Relaxed point defects in LiCd2Al5Te10 (C2)

Each is one defect in a periodic cell, named by the atoms that it adds and removes. Nearby atoms may have rearranged, and its site needn't be the most stable one. Unless it was free, the lattice is the bulk crystal's, which may come from another functional.

One Te vacancy (Al20Cd8Li4Te39, charge +2), relaxed in r2SCAN+rVV10:
71
Lattice="0 11.6741 0 9.7255 0 -9.8208 -9.901 0 -9.9992" pbc="T T T"
Al -0.14 5.781 -19.745
Te -0.973 4.191 -17.867
Te -1.102 10.077 -17.734
Al 0.85 8.678 -16.732
Te 2.987 10.038 -15.921
Al -2.086 11.624 -15.883
Te 2.66 4.26 -15.773
Cd -2.084 5.826 -15.83
Te -0.201 1.585 -15.086
Al -5.008 8.769 -14.917
Al 4.76 3.019 -14.812
Te -0.065 7.434 -14.652
Te -2.919 10.038 -13.96
Cd 1.733 11.566 -13.932
Te -3.259 4.226 -13.826
Al 1.855 5.853 -13.841
Te -6.084 1.577 -13.084
Al -1.126 2.869 -13.018
Te 3.79 7.458 -12.989
Te 3.603 1.747 -12.809
Te -6.011 7.525 -12.823
Te 0.775 4.337 -12.014
Al -4.098 5.945 -11.977
Cd 5.712 5.749 -11.87
Cd -4.063 11.641 -11.949
Te 0.754 10.017 -11.803
Al 5.315 0.578 -11.372
Te -2.102 7.292 -10.998
Te 7.629 1.511 -10.901
Te -1.971 1.588 -10.858
Al -6.987 2.811 -10.926
Al 2.791 8.639 -10.859
Te 7.846 7.37 -10.751
Li -1.659 4.629 -10.415
Li 8.057 10.47 -10.311
Te -4.917 4.259 -10.111
Al -0.061 0 -9.964
Te 4.898 10.097 -10.033
Te -5.086 10.092 -9.823
Te 4.759 4.26 -9.687
Li -8.387 10.426 -9.462
Li 1.435 4.615 -9.417
Te -7.991 7.42 -9.064
Te 1.825 1.58 -8.963
Al -3.027 8.656 -8.994
Te -7.942 1.438 -8.933
Al 6.84 2.891 -8.798
Te 1.912 7.279 -8.824
Te -0.9 10.01 -8.099
Al -5.959 0.073 -7.965
Cd -5.867 5.832 -7.968
Te -1.004 4.199 -7.803
Al 3.916 5.955 -7.832
Cd 3.902 11.653 -7.811
Te -4.115 1.719 -7.109
Te 5.849 7.5 -7.014
Al 0.99 2.869 -6.798
Te -3.864 7.458 -6.782
Te 5.923 1.576 -6.712
Cd -1.784 0.397 -6.504
Te 3.117 4.202 -6
Al -2.027 5.761 -5.985
Te 2.748 9.984 -5.87
Te -0.042 7.371 -5.251
Te 0.038 1.563 -4.733
Te -2.813 4.174 -4.043
Al 1.981 11.614 -3.984
Cd 2 5.747 -3.947
Al -0.392 8.143 -2.877
Te 0.763 10.245 -2.089
Te 0.842 4.199 -1.86

One Te vacancy (Al20Cd8Li4Te39, charge -2), relaxed in r2SCAN+rVV10:
71
Lattice="0 11.6741 0 9.7255 0 -9.8208 -9.901 0 -9.9992" pbc="T T T"
Te -1.005 4.32 -17.995
Te -1.109 10.136 -17.809
Al 0.824 8.737 -16.772
Cd -2.089 5.858 -15.894
Te 2.924 10.069 -15.902
Al -2.085 11.664 -15.931
Te 2.729 4.237 -15.811
Te -0.173 1.594 -15.111
Al 4.758 2.848 -14.784
Te -0.039 7.422 -14.705
Te -2.909 10.064 -14
Te -3.238 4.256 -13.859
Al 1.91 5.849 -13.892
Cd 1.885 0.052 -13.831
Te -6.049 1.609 -13.056
Al -1.102 2.895 -13.058
Te 3.804 7.46 -13.002
Te -5.988 7.48 -12.858
Te 3.616 1.914 -12.599
Al 5.615 0.267 -12.086
Te 0.747 4.415 -12.035
Al -4.046 5.972 -11.989
Cd 5.811 5.815 -11.867
Cd -4.044 11.655 -11.933
Te 0.784 10.056 -11.814
Te 7.927 7.511 -11.063
Te -2.063 7.322 -11.004
Te 7.644 1.5 -10.869
Te -1.927 1.6 -10.918
Al -6.922 2.854 -10.906
Al 2.859 8.698 -10.862
Li 8.097 10.431 -10.505
Li -1.679 4.645 -10.415
Te -4.862 4.309 -10.077
Te 4.918 10.174 -10.133
Al -0.086 11.62 -9.892
Te -5.056 10.084 -9.815
Te 4.771 4.312 -9.712
Li -8.39 10.582 -9.59
Li 1.39 4.585 -9.356
Te -7.998 7.47 -9.087
Te 1.803 1.584 -8.986
Al -2.891 8.759 -8.981
Al 6.839 2.881 -8.864
Te 1.909 7.31 -8.866
Te -7.729 1.498 -8.836
Cd -5.857 5.915 -7.954
Te -1.05 10.256 -7.952
Al -5.758 0.075 -7.872
Cd 3.934 11.638 -7.944
Te -1.084 4.12 -7.841
Al 3.871 5.942 -7.849
Te 5.801 7.516 -7.023
Al 0.853 2.718 -6.785
Te -3.803 7.487 -6.824
Te 5.919 1.605 -6.736
Te -3.785 1.128 -6.558
Te 3.023 4.142 -6.069
Al -1.961 5.766 -6.02
Te 2.796 10.113 -5.852
Te 0.059 7.258 -5.319
Al 4.866 8.809 -4.93
Te -0.082 1.395 -4.789
Cd -2.794 10.793 -4.217
Te -2.856 4.202 -4.094
Cd 1.959 5.704 -3.96
Al 1.913 0.027 -3.912
Al -1.056 8.874 -3.565
Te 0.956 10.026 -2.185
Te 0.882 4.172 -1.849
Al -0.012 5.925 -0.1

One Te vacancy (Al20Cd8Li4Te39, charge +1, atomic moments summing to 0.4 μB), relaxed in r2SCAN+rVV10:
71
Lattice="0 11.6741 0 9.7255 0 -9.8208 -9.901 0 -9.9992" pbc="T T T"
Te -0.958 4.19 -17.876
Te -1.08 10.13 -17.772
Al 0.844 8.693 -16.779
Cd -2.085 5.824 -15.859
Te 2.989 10.018 -15.924
Al -2.079 11.623 -15.892
Te 2.657 4.274 -15.785
Te -0.192 1.577 -15.072
Al -5.014 8.756 -14.924
Al 4.761 3.033 -14.825
Te -0.066 7.445 -14.688
Te -2.923 10.035 -13.975
Al 1.85 5.869 -13.856
Cd 1.746 11.551 -13.932
Te -3.255 4.236 -13.83
Te -6.077 1.577 -13.076
Al -1.122 2.88 -13.019
Te 3.793 7.446 -12.984
Te 3.588 1.766 -12.828
Te -6.017 7.502 -12.846
Te 0.758 4.374 -12.016
Al -4.102 5.95 -11.978
Cd -4.061 11.636 -11.958
Cd 5.752 5.763 -11.853
Te 0.75 10.01 -11.809
Al 5.281 0.629 -11.335
Te -2.103 7.293 -10.995
Te 7.614 1.505 -10.874
Te -1.962 1.582 -10.866
Al -6.989 2.792 -10.913
Al 2.795 8.636 -10.863
Te 7.801 7.379 -10.728
Li -1.688 4.628 -10.403
Li 7.953 10.393 -10.374
Te -4.925 4.266 -10.111
Te 4.89 10.112 -10.034
Al -0.055 11.667 -9.961
Al 9.701 5.803 -9.803
Te -5.074 10.089 -9.822
Te 4.759 4.254 -9.684
Li -8.36 10.445 -9.614
Li 1.423 4.627 -9.417
Te -8.019 7.432 -9.117
Te 1.831 1.579 -8.972
Al -3.021 8.651 -8.982
Te -7.928 1.432 -8.905
Al 6.845 2.898 -8.781
Te 1.927 7.29 -8.819
Te -0.894 10.014 -8.089
Al -5.954 0.059 -7.954
Cd -5.895 5.871 -7.992
Te -1.008 4.202 -7.806
Al 3.919 5.949 -7.825
Cd 3.899 11.643 -7.785
Te -4.108 1.702 -7.1
Te 5.853 7.513 -7.032
Al 1.007 2.897 -6.814
Te -3.865 7.441 -6.794
Te 5.919 1.576 -6.697
Cd -1.763 0.405 -6.489
Te 3.124 4.218 -5.978
Al -1.979 5.793 -5.966
Te 2.742 9.994 -5.839
Te -0.113 7.438 -5.197
Te 0.066 1.589 -4.76
Te -2.824 4.181 -4.055
Cd 1.895 5.76 -3.95
Al 1.96 11.603 -3.924
Al 0.088 7.807 -2.6
Te 0.591 10.328 -2.132
Te 0.826 4.131 -1.844

One Te vacancy (Al20Cd8Li4Te39, charge -1, atomic moments summing to 0.4 μB), relaxed in r2SCAN+rVV10:
71
Lattice="0 11.6741 0 9.7255 0 -9.8208 -9.901 0 -9.9992" pbc="T T T"
Te -1.016 4.303 -18.038
Te -1.101 10.126 -17.777
Al 0.834 8.711 -16.768
Cd -2.085 5.829 -15.904
Te 2.934 10.052 -15.903
Al -2.091 11.671 -15.922
Te 2.741 4.221 -15.81
Te -0.175 1.606 -15.121
Al 4.786 2.872 -14.789
Te -0.044 7.402 -14.704
Te -2.911 10.066 -13.999
Cd 1.83 0.008 -13.854
Te -3.227 4.244 -13.854
Al 1.905 5.831 -13.895
Te -6.05 1.612 -13.067
Al -1.093 2.886 -13.049
Te 3.787 7.469 -13.022
Te -5.991 7.494 -12.854
Te 3.677 1.797 -12.648
Al 5.656 0.213 -11.999
Te 0.811 4.351 -12.037
Al -4.049 5.97 -11.996
Cd 5.766 5.817 -11.874
Cd -4.045 11.66 -11.937
Te 0.766 10.054 -11.792
Te -2.063 7.313 -11.01
Te 7.87 7.526 -11
Te 7.693 1.469 -10.917
Te -1.934 1.606 -10.903
Al -6.928 2.86 -10.917
Al 2.831 8.674 -10.872
Li -1.662 4.637 -10.424
Li 8.123 10.428 -10.419
Te -4.865 4.305 -10.089
Te 4.927 10.123 -10.128
Al -0.103 11.629 -9.873
Te -5.052 10.08 -9.822
Te 4.747 4.287 -9.731
Li -8.393 10.598 -9.543
Li 1.383 4.602 -9.353
Te -7.998 7.472 -9.104
Te 1.793 1.588 -8.983
Al -2.897 8.741 -8.984
Al 6.828 2.869 -8.909
Te -7.707 1.511 -8.823
Te 1.907 7.313 -8.849
Cd -5.871 5.902 -7.972
Al -5.753 0.055 -7.874
Al 3.875 5.934 -7.851
Te -1.051 10.23 -7.942
Cd 3.925 11.652 -7.948
Te -1.087 4.164 -7.824
Te 5.81 7.497 -7.026
Te 5.921 1.61 -6.771
Al 0.84 2.736 -6.791
Te -3.84 7.497 -6.823
Te -3.76 1.153 -6.575
Te 2.991 4.169 -6.05
Al -1.992 5.801 -6.011
Te 2.8 10.104 -5.863
Te -0.027 7.364 -5.274
Al 4.875 8.801 -4.935
Te -0.081 1.394 -4.788
Cd -2.655 10.936 -4.409
Te -2.842 4.219 -4.078
Cd 1.926 5.773 -3.974
Al 1.929 0.026 -3.932
Al -1.059 8.888 -3.402
Te 0.955 10.058 -2.161
Te 0.878 4.192 -1.876
Al -0.004 5.926 -0.115

One Cd vacancy (Al20Cd7Li4Te40, charge -1, atomic moments summing to 0.6 μB), loosely relaxed in r2SCAN+rVV10:
71
Lattice="0 11.6741 0 9.7255 0 -9.8208 -9.901 0 -9.9992" pbc="T T T"
Te -1.124 4.138 -17.963
Te -1.091 10.104 -17.696
Al 0.853 8.691 -16.723
Cd -2.094 5.799 -15.893
Te 2.964 10.065 -15.897
Te 2.679 4.228 -15.767
Al -2.127 11.635 -15.846
Te -0.202 1.574 -15.077
Al -4.982 8.849 -14.921
Te -0.065 7.385 -14.67
Te -3.251 4.21 -13.857
Te -2.847 10.022 -13.895
Al 1.855 5.813 -13.827
Cd 1.815 11.654 -13.831
Te -6.088 1.605 -13.029
Al -1.127 2.859 -13.015
Te 3.727 7.429 -12.957
Te -6.016 7.534 -12.876
Te 3.829 1.678 -12.767
Te 0.813 4.264 -12.014
Al -4.106 5.951 -12.025
Al 5.675 0.044 -11.862
Cd -4.06 11.658 -11.937
Cd 5.709 5.777 -11.84
Te 0.781 10.054 -11.751
Te -2.116 7.29 -11.018
Te 7.701 1.389 -10.894
Te -1.975 1.613 -10.853
Al -7.006 2.842 -10.903
Te 7.81 7.421 -10.783
Al 2.911 8.743 -10.785
Li -1.578 4.657 -10.397
Li 7.864 10.329 -10.242
Te -4.928 4.29 -10.128
Al -0.015 0.084 -9.901
Te 4.818 10.278 -9.89
Al 9.661 5.796 -9.809
Te -5.118 10.09 -9.826
Te 4.726 4.236 -9.688
Li -8.493 10.548 -9.529
Li 1.625 4.412 -9.419
Te -8.06 7.396 -9.06
Al -3.014 8.692 -9.008
Te -7.894 1.481 -8.869
Te 1.912 1.491 -8.875
Al 6.706 2.661 -8.856
Te 1.934 7.251 -8.858
Te -0.951 10.071 -8.097
Cd -5.917 5.829 -7.978
Al -5.903 0.094 -7.931
Te -0.989 4.255 -7.802
Al 3.909 5.941 -7.818
Te -3.972 1.656 -7.106
Te 5.84 7.504 -6.997
Al 0.956 2.798 -6.853
Te -3.892 7.438 -6.855
Te 5.763 1.393 -6.703
Te 3.054 4.215 -5.983
Al -1.981 5.837 -6.004
Te 3.176 10.474 -6.043
Cd -1.977 11.632 -5.973
Te -0.069 7.46 -5.179
Al -4.933 2.948 -5.027
Te 0.029 1.558 -4.749
Te -2.836 4.241 -4.08
Cd 1.903 5.809 -3.963
Al 1.979 11.639 -3.996
Te -3.157 10.059 -3.935
Al -1.037 8.711 -3.113
Te 0.947 10.087 -2.166
Te 0.836 4.209 -1.869

One Al vacancy (Al19Cd8Li4Te40, charge -3), relaxed in r2SCAN+rVV10:
71
Lattice="0 11.6741 0 9.7255 0 -9.8208 -9.901 0 -9.9992" pbc="T T T"
Te -1.072 4.223 -18.017
Te -1.378 10.128 -17.932
Li 0.772 8.849 -16.942
Al -2.147 11.617 -16.083
Te 3.023 10.075 -15.955
Cd -1.972 5.845 -15.858
Te 2.68 4.221 -15.747
Te -0.247 1.532 -15.106
Te -0.054 7.462 -14.727
Te -2.953 10.088 -14.053
Cd 1.895 11.653 -14.001
Te -3.235 4.218 -13.862
Al 1.716 5.844 -13.885
Te -6.085 1.574 -13.129
Al -1.135 2.82 -13.048
Te 3.676 7.398 -13.003
Te -5.997 7.501 -12.87
Te 3.859 1.641 -12.743
Te 0.833 4.187 -12.041
Al -4.083 5.933 -12.022
Cd -4.101 11.589 -11.979
Al 5.766 0.043 -11.878
Cd 5.772 5.867 -11.891
Te 0.758 10.092 -11.853
Te 7.653 1.57 -10.972
Al -6.973 2.846 -10.985
Te -2.093 7.298 -11.044
Te -2.013 1.577 -10.876
Al 2.798 8.702 -10.891
Te 7.843 7.399 -10.754
Li -1.611 4.618 -10.485
Te -4.897 4.265 -10.147
Al -9.827 5.83 -10.058
Te 4.903 10.037 -10.029
Al -0.104 11.67 -9.964
Te -5.107 10.068 -9.852
Li 9.652 0.021 -9.755
Te 4.674 4.3 -9.775
Li 1.459 4.632 -9.438
Te -8.01 7.424 -9.256
Te 1.791 1.571 -8.981
Al -3.034 8.671 -9.035
Te -7.847 1.527 -8.942
Al 6.753 2.883 -8.922
Te 1.89 7.314 -8.863
Cd -6.093 5.845 -8.062
Te -0.962 10.05 -8.088
Al -5.943 0.045 -7.934
Al 3.884 5.961 -7.876
Cd 3.946 11.64 -7.923
Te -0.984 4.312 -7.844
Te -4.009 1.698 -7.161
Te 5.83 7.447 -7.016
Te -3.938 7.389 -6.913
Te 5.846 1.677 -6.762
Al 0.918 2.852 -6.842
Te 3.005 4.259 -6.024
Al -2.019 5.866 -6.004
Cd -2.084 11.647 -6.022
Te 2.766 10.049 -5.892
Te -0.138 7.469 -5.097
Al -4.949 2.932 -5.031
Al 4.877 8.766 -4.96
Te 0.001 1.513 -4.818
Te -2.85 4.241 -4.117
Cd 1.874 5.833 -3.946
Te -3.129 10.048 -3.927
Al 1.918 11.6 -3.934
Al -1 8.801 -2.979
Te 1.002 10.143 -2.014
Te 0.835 4.144 -1.947

One Al vacancy (Al19Cd8Li4Te40, charge -2, atomic moments summing to 0.6 μB), relaxed in r2SCAN+rVV10:
71
Lattice="0 11.6741 0 9.7255 0 -9.8208 -9.901 0 -9.9992" pbc="T T T"
Te -1.059 4.21 -18.018
Te -1.376 10.135 -17.881
Li 0.794 8.862 -16.956
Al -2.177 11.651 -16.013
Cd -1.97 5.816 -15.872
Te 3.009 10.078 -15.937
Te 2.673 4.211 -15.764
Te -0.23 1.539 -15.115
Te -0.054 7.453 -14.733
Te -2.951 10.079 -14.023
Cd 1.899 11.663 -13.965
Te -3.247 4.223 -13.88
Al 1.756 5.838 -13.895
Te -6.084 1.567 -13.132
Al -1.143 2.828 -13.061
Te 3.693 7.408 -13.012
Te -6.005 7.498 -12.865
Te 3.853 1.659 -12.731
Te 0.808 4.219 -12.054
Al -4.091 5.932 -12.03
Cd -4.103 11.608 -11.951
Al 5.753 0.041 -11.88
Cd 5.777 5.857 -11.896
Te 0.756 10.093 -11.848
Te -2.09 7.286 -11.06
Al -6.988 2.84 -10.999
Te 7.651 1.545 -10.946
Te -2.004 1.587 -10.881
Al 2.796 8.698 -10.894
Te 7.839 7.405 -10.743
Li -1.622 4.608 -10.469
Te -4.902 4.248 -10.16
Al -0.097 0.005 -9.957
Te 4.895 10.039 -10.029
Te -5.119 10.056 -9.853
Li 9.669 0.014 -9.828
Te 4.686 4.304 -9.769
Li 1.46 4.64 -9.448
Te -8.021 7.395 -9.225
Te 1.801 1.589 -8.996
Al -3.027 8.677 -9.046
Te -7.867 1.517 -8.943
Al 6.753 2.88 -8.907
Te 1.895 7.321 -8.858
Cd -6.062 5.825 -8.068
Te -0.962 10.053 -8.092
Al -5.955 0.037 -7.941
Al 3.904 5.986 -7.894
Cd 3.924 11.639 -7.927
Te -0.985 4.304 -7.834
Te -4.019 1.687 -7.162
Te 5.866 7.476 -7
Te -3.935 7.388 -6.926
Te 5.825 1.672 -6.752
Al 0.938 2.861 -6.843
Te 3.026 4.287 -6.029
Al -2.02 5.861 -6
Cd -2.075 11.653 -6.023
Te 2.763 10.04 -5.892
Te -0.148 7.473 -5.099
Al -4.952 2.929 -5.032
Al 4.871 8.778 -4.944
Te 0.011 1.52 -4.817
Te -2.847 4.227 -4.115
Cd 1.866 5.841 -3.958
Te -3.132 10.057 -3.931
Al 1.917 11.595 -3.939
Al -1.01 8.799 -2.981
Te 0.823 4.139 -1.965
Te 1.012 10.117 -2.015
Al 0.062 5.815 -0.079

One interstitial Te atom (Al20Cd8Li4Te41, charge -2), loosely relaxed in r2SCAN+rVV10:
73
Lattice="0 11.6741 0 9.7255 0 -9.8208 -9.901 0 -9.9992" pbc="T T T"
Te -1.065 4.245 -17.911
Te -1.037 10.222 -17.72
Al 0.846 8.801 -16.7
Cd -2.129 6.244 -16.246
Te 3.075 9.99 -15.954
Te 2.612 4.214 -15.821
Al -2.054 11.624 -15.809
Te 0.023 1.404 -15.073
Al 4.719 2.971 -14.859
Al -5.012 8.594 -14.794
Te -0.074 7.455 -14.669
Te -4.222 6.116 -14.375
Al 1.816 5.803 -13.885
Te -2.955 10.072 -13.911
Cd 1.964 11.481 -13.828
Te -3.055 3.261 -13.343
Te -6.351 1.516 -13.116
Te 3.77 7.363 -13.035
Te 3.765 1.73 -12.756
Al -0.731 2.493 -12.846
Te -6.475 8.052 -12.387
Cd -3.783 0.565 -12.335
Al 5.716 0.21 -11.979
Te 0.884 4.335 -11.981
Cd 5.717 5.715 -11.827
Al -4.527 6.376 -11.814
Te 0.809 9.963 -11.734
Al -7.112 2.77 -10.934
Te -2.226 7.215 -10.94
Al 2.881 8.61 -10.897
Te 7.67 1.491 -10.838
Li -2.05 4.337 -10.772
Te 7.762 7.425 -10.791
Te -1.617 1.372 -10.603
Li -7.42 9.842 -10.353
Te -5.046 4.293 -10.202
Li 7.815 10.401 -10.174
Te 4.853 10.227 -10.135
Te -4.729 10.384 -9.855
Al 9.666 5.844 -9.827
Al 0.164 11.468 -9.676
Te 4.675 4.268 -9.649
Li 1.415 4.675 -9.385
Te -7.991 1.206 -9.065
Te -8.089 7.428 -8.977
Te 1.97 1.537 -8.872
Te 1.911 7.308 -8.89
Al -2.953 8.672 -8.934
Al 6.745 2.854 -8.832
Al -5.936 0.078 -7.98
Te -1.058 4.288 -7.956
Cd -5.935 5.788 -8.016
Te -0.843 9.88 -7.864
Al 3.957 6.096 -7.838
Cd 4.014 11.565 -7.741
Te 5.786 7.912 -7.461
Te -4.073 1.718 -7.134
Al 0.902 2.931 -6.882
Te -3.925 7.382 -6.832
Te 5.95 1.602 -6.654
Cd -2.073 0.006 -6.074
Te 2.935 4.401 -5.985
Al -2.014 5.761 -6.034
Te 2.776 9.931 -5.804
Te -0.15 7.347 -5.1
Te -0.057 1.589 -4.872
Te -2.874 4.183 -4.1
Te -3.267 10.122 -4
Al 1.741 11.558 -4.004
Cd 1.987 6 -3.751
Al -1.18 8.703 -3.151
Te 0.452 10.38 -2.077
Te 0.775 4.229 -1.876

One interstitial Li atom (Al20Cd8Li5Te40, charge +1), relaxed in r2SCAN+rVV10:
73
Lattice="0 11.6741 0 9.7255 0 -9.8208 -9.901 0 -9.9992" pbc="T T T"
Te -0.999 4.21 -17.937
Te -1.097 10.041 -17.703
Al 0.88 8.67 -16.71
Cd -2.065 5.804 -15.866
Te 2.994 10.043 -15.892
Al -2.071 11.621 -15.88
Te 2.657 4.194 -15.768
Te -0.171 1.554 -15.079
Al -4.967 8.729 -14.856
Al 4.744 2.925 -14.8
Te -0.055 7.402 -14.646
Al 1.855 5.799 -13.855
Te -2.893 10.046 -13.937
Cd 1.836 11.637 -13.864
Te -3.233 4.213 -13.836
Te -6.07 1.583 -13.035
Al -1.114 2.84 -13.031
Te 3.76 7.408 -13.02
Te -5.973 7.492 -12.777
Te 3.793 1.65 -12.704
Te 0.821 4.256 -12.034
Al -4.058 5.902 -11.962
Al 5.724 0.098 -11.879
Cd -4.055 11.632 -11.917
Cd 5.756 5.807 -11.844
Te 0.764 10.03 -11.781
Te -2.077 7.288 -10.998
Te 7.725 1.453 -10.921
Te -1.969 1.608 -10.853
Al -6.966 2.82 -10.881
Al 2.858 8.678 -10.902
Te 7.824 7.423 -10.711
Li -1.501 4.669 -10.41
Li 8.283 10.529 -10.302
Te -4.873 4.232 -10.081
Al -0.07 0.024 -9.955
Al -9.882 5.839 -9.982
Te 4.922 10.061 -10.013
Te -5.096 10.084 -9.805
Te 4.786 4.235 -9.7
Li 1.728 4.343 -9.508
Li -8.388 10.474 -9.436
Te 1.954 7.105 -8.999
Te -7.982 7.418 -9.047
Al -3.057 8.611 -8.997
Te -7.879 1.448 -8.872
Te 1.818 1.543 -8.907
Al 6.863 2.808 -8.874
Te -1.079 10.156 -8.076
Cd -5.905 5.778 -7.966
Al -5.888 0.088 -7.911
Cd 3.992 11.66 -7.911
Te -0.963 4.24 -7.807
Al 3.963 5.898 -7.814
Te -3.99 1.677 -7.07
Li 0.943 8.658 -7.052
Te 5.838 7.503 -6.99
Al 0.958 2.854 -6.769
Te -3.894 7.4 -6.816
Te 5.952 1.585 -6.724
Te 3.097 4.202 -5.973
Al -2.054 5.728 -5.988
Cd -2.029 0.042 -5.883
Te 2.888 10.135 -5.779
Te -0.146 7.252 -4.99
Te 0.025 1.584 -4.702
Te -2.866 4.176 -4.041
Cd 2.011 5.733 -3.863
Te -3.151 10.053 -3.907
Al 1.916 11.672 -3.853
Al -1.057 8.711 -3.029
Te 0.953 10.044 -2.075
Te 0.863 4.178 -1.826

One interstitial Cd atom (Al20Cd9Li4Te40, charge +2), relaxed in r2SCAN+rVV10:
73
Lattice="0 11.6741 0 9.7255 0 -9.8208 -9.901 0 -9.9992" pbc="T T T"
Te -0.98 4.29 -17.93
Te -1.148 10.182 -17.715
Al 0.791 8.758 -16.742
Al -2.103 0.085 -15.878
Cd -2.118 5.893 -15.91
Te 2.928 10.096 -15.935
Te 2.643 4.283 -15.77
Te -0.198 1.697 -15.033
Al -5.036 8.832 -14.909
Te -0.103 7.474 -14.664
Te -2.93 10.121 -14
Al 1.861 5.937 -13.892
Cd 1.73 11.657 -13.934
Te -3.229 4.298 -13.828
Te -6.085 1.697 -13.081
Al -1.138 2.984 -12.969
Te 3.76 7.518 -13.015
Te 3.857 1.578 -12.881
Te -5.955 7.562 -12.796
Te 0.862 4.4 -11.995
Al -4.057 5.956 -11.979
Cd -4.141 11.661 -11.997
Al 5.81 0.147 -11.875
Cd 5.814 5.964 -11.896
Te 0.775 10.088 -11.802
Al -7.082 2.875 -10.952
Te -2.195 7.553 -11.041
Te -1.957 1.527 -10.934
Te 7.761 1.559 -10.94
Al 2.897 8.82 -10.901
Li 2.881 3.007 -10.849
Te 7.863 7.536 -10.739
Li 8.27 10.585 -10.348
Te -5.069 4.399 -10.109
Te 4.958 10.183 -10.001
Cd -0.083 6.083 -9.911
Al -0.087 11.658 -9.91
Te -5.141 10.174 -9.825
Te 4.883 4.399 -9.724
Li -8.444 10.567 -9.462
Te -8.042 7.53 -9.078
Li -3.067 3.015 -8.988
Te 1.783 1.523 -8.884
Te -7.939 1.557 -8.881
Al 6.898 2.881 -8.875
Al -3.076 8.819 -8.918
Te 2.021 7.561 -8.771
Al -5.986 0.145 -7.953
Te -0.954 10.089 -8.021
Cd -5.984 5.961 -7.933
Te -1.045 4.401 -7.83
Al 3.884 5.956 -7.847
Cd 3.97 11.662 -7.82
Te 5.781 7.56 -7.02
Te -4.032 1.575 -6.943
Al 0.96 2.988 -6.858
Te -3.938 7.519 -6.803
Te 5.915 1.698 -6.741
Te 3.052 4.299 -5.999
Al -2.036 5.941 -5.932
Cd -1.903 11.659 -5.886
Te 2.756 10.116 -5.82
Te -0.073 7.478 -5.153
Al -4.955 3.096 -5.006
Te 0.028 1.699 -4.791
Te -2.827 4.284 -4.062
Al 1.932 0.086 -3.946
Cd 1.949 5.897 -3.916
Te -3.11 10.094 -3.894
Al -0.972 8.764 -3.077
Te 0.961 10.198 -2.107
Te 0.801 4.29 -1.901
Al -0.003 5.903 -0.005

One interstitial Al atom (Al21Cd8Li4Te40, charge +3), relaxed in r2SCAN+rVV10:
73
Lattice="0 11.6741 0 9.7255 0 -9.8208 -9.901 0 -9.9992" pbc="T T T"
Te -1.022 4.179 -17.96
Te -1.095 10.097 -17.701
Al 0.78 8.557 -16.814
Cd -2.139 5.766 -15.904
Te 2.844 10.176 -15.922
Te 2.651 4.162 -15.787
Al -2.134 11.615 -15.841
Te -0.219 1.571 -15.087
Te -0.101 7.398 -14.681
Te -2.934 9.993 -13.954
Al 1.725 5.723 -13.932
Te -3.267 4.22 -13.835
Cd 1.716 0.082 -13.711
Te -6.098 1.536 -13.1
Al -1.155 2.854 -13.021
Te 3.71 7.259 -12.892
Te -6.025 7.512 -12.825
Te 3.776 1.718 -12.728
Te 0.807 4.25 -12.02
Al -4.097 5.963 -12.011
Cd -4.066 11.636 -11.975
Al 5.631 0.168 -11.818
Cd 5.863 5.637 -11.767
Te 0.706 10.002 -11.794
Al -6.978 2.829 -10.988
Te -2.093 7.266 -10.965
Te 7.733 1.352 -10.885
Te -1.995 1.579 -10.855
Te 7.819 7.384 -10.756
Al 2.779 8.752 -10.784
Li -1.665 4.601 -10.416
Li 7.907 10.275 -10.256
Te -4.888 4.237 -10.162
Al -9.887 5.779 -10.01
Te 4.881 10.102 -10.007
Al -0.098 0.004 -9.92
Te -5.133 10.056 -9.854
Te 4.722 4.189 -9.697
Li -8.953 11.058 -9.638
Li 1.449 4.569 -9.406
Te -8.009 7.441 -9.158
Al -2.996 8.774 -9.072
Te 1.804 1.571 -8.979
Al 6.823 2.779 -8.878
Te 1.922 7.236 -8.881
Te -7.809 1.611 -8.826
Al -5.819 0.144 -8.058
Cd -6.113 5.663 -8.109
Te -0.909 10.001 -8.057
Te -1.015 4.213 -7.81
Al 3.932 5.928 -7.845
Cd 3.883 11.66 -7.822
Te -3.958 1.687 -7.12
Te -3.912 7.246 -6.962
Te 5.837 7.505 -7.026
Al 0.966 2.839 -6.809
Te 5.912 1.569 -6.72
Cd -1.878 0.096 -6.135
Te 3.08 4.21 -6.008
Al -1.929 5.706 -5.909
Te 2.732 9.993 -5.88
Te -0.083 7.384 -5.204
Al -4.955 2.921 -5.025
Al -4.968 8.712 -5.027
Al 4.853 8.754 -4.926
Te 0.041 1.567 -4.731
Te -2.833 4.127 -4.042
Al 1.925 11.583 -3.958
Cd 1.956 5.77 -3.948
Te -3.053 10.169 -3.949
Al -0.969 8.547 -3.086
Te 0.872 10.053 -2.115
Te 0.829 4.173 -1.9
